Relaxed structures: Pm-3m NdCd(111) on P42/mnm ZnF2(101)

2 cells of NdCd(111) on 2 of ZnF2(101), with [10-1] along [10-1]; the film is strained by +4.2% and +0.0% in the plane and −1.6% along its normal. The learned potential PET-MAD placed the film on the substrate, for up to three pairs of terminations. DFT then relaxed up to 6 Å on each side of the interface, with the rest of the substrate held and the rest of the film rigid, and the same atoms of each slab alone.

The interface (12 Cd, 56 F, 12 Nd and 28 Zn atoms), relaxed in r2SCAN+rVV10:
108
Lattice="0 5.6338 0 -9.3659 0 0 0 0 44.8" pbc="T T F"
F -8.426 0.797 7.21
F -3.743 0.797 7.21
F -7.968 3.614 7.209
F -3.285 3.614 7.209
Zn -7.171 2.051 7.995
Zn -2.488 2.051 7.995
Zn -9.223 4.866 7.998
Zn -4.54 4.866 7.998
F -6.097 0.369 8.668
F -1.415 0.369 8.668
F -5.611 3.182 8.668
F -0.928 3.182 8.668
F -7.942 1.882 9.839
F -3.259 1.882 9.839
F -8.449 4.696 9.84
F -3.766 4.696 9.84
Zn -6.991 0.238 10.534
Zn -2.308 0.238 10.534
Zn -4.719 3.054 10.536
Zn -0.036 3.054 10.536
F -5.601 1.421 11.329
F -0.918 1.421 11.329
F -6.107 4.24 11.328
F -1.424 4.24 11.328
F -7.948 0.152 12.359
F -3.265 0.152 12.359
F -8.443 2.969 12.359
F -3.76 2.969 12.359
Zn -4.683 1.331 13.148
Zn 0 1.331 13.148
Zn -7.024 4.148 13.148
Zn -2.341 4.148 13.148
F -6.101 2.51 13.936
F -1.418 2.51 13.936
F -5.606 5.327 13.936
F -0.923 5.327 13.936
F -8.443 1.228 14.963
F -3.76 1.228 14.963
F -7.948 4.045 14.963
F -3.265 4.045 14.963
Zn -7.024 2.407 15.751
Zn -2.341 2.407 15.751
Zn -4.683 5.224 15.751
Zn 0 5.224 15.751
F -6.101 0.769 16.54
F -1.418 0.769 16.54
F -5.606 3.585 16.54
F -0.923 3.585 16.54
F -7.948 2.304 17.566
F -3.265 2.304 17.566
F -8.443 5.121 17.566
F -3.76 5.121 17.566
Zn -7.024 0.665 18.355
Zn -2.341 0.665 18.355
Zn -4.683 3.482 18.355
Zn 0 3.482 18.355
F -5.606 1.844 19.143
F -0.923 1.844 19.143
F -6.101 4.661 19.143
F -1.418 4.661 19.143
F -3.375 0.575 20.126
F -8.436 3.366 20.146
F -7.871 0.576 20.218
F -3.842 3.454 20.223
Zn -0.013 1.68 20.929
Zn -4.748 1.766 20.942
Zn -6.985 4.454 20.957
Zn -2.374 4.657 20.971
F -1.445 3.002 21.557
F -1.144 0.32 21.721
F -6.26 2.775 21.761
F -5.637 0.122 21.943
F -8.023 5.006 22.631
F -3.805 1.725 22.714
F -8.671 2.222 22.781
F -3.179 4.323 22.918
Zn -7.028 1.163 23.269
Zn -2.125 2.564 23.314
Nd -4.331 0.098 24.294
F -2.004 0.832 24.336
F -5.801 3.985 24.258
Nd -8.055 3.772 24.55
F -1.01 3.5 24.563
F -3.97 2.141 25.472
Zn -0.654 0.628 25.79
Zn -7.337 0.966 25.757
Cd -0.854 3.042 27.249
Cd -5.77 5.205 27.352
Nd -4.238 2.433 27.689
Nd -8.74 0.14 28.238
Cd -2.708 5.285 28.78
Cd -7.238 2.911 28.993
Nd -1.227 2.672 30.313
Nd -5.659 5.477 30.435
Cd -4.238 2.645 31.297
Cd -8.921 5.462 31.297
Nd -7.36 2.645 32.383
Nd -2.677 5.462 32.383
Cd -1.143 2.647 33.579
Cd -5.826 5.464 33.579
Nd -4.301 2.639 34.586
Nd -8.984 5.456 34.586
Cd -7.443 2.637 35.954
Cd -2.76 5.454 35.954
Nd -1.238 2.635 36.874
Nd -5.921 5.451 36.874
Cd -4.428 2.634 37.717
Cd -9.111 5.451 37.717

The strained slab of Pm-3m NdCd(111) alone (12 Cd and 12 Nd atoms), relaxed in r2SCAN+rVV10:
24
Lattice="0 5.6338 0 -9.3659 0 0 0 0 25.6" pbc="T T F"
Nd -3.234 0.034 7.072
Nd -7.917 2.852 7.072
Cd -6.365 0.036 7.939
Cd -1.683 2.849 7.939
Nd -0.185 0.033 9.084
Nd -4.868 2.852 9.084
Cd -3.345 0.036 10.198
Cd -8.028 2.85 10.198
Nd -6.509 0.035 11.246
Nd -1.826 2.853 11.247
Cd -0.33 0.036 12.322
Cd -5.013 2.853 12.322
Nd -3.452 0.036 13.409
Nd -8.135 2.853 13.409
Cd -6.601 0.038 14.604
Cd -1.918 2.855 14.604
Nd -0.393 0.029 15.611
Nd -5.076 2.846 15.611
Cd -3.535 0.027 16.98
Cd -8.218 2.844 16.98
Nd -6.696 0.025 17.9
Nd -2.013 2.842 17.9
Cd -0.52 0.024 18.743
Cd -5.203 2.841 18.743
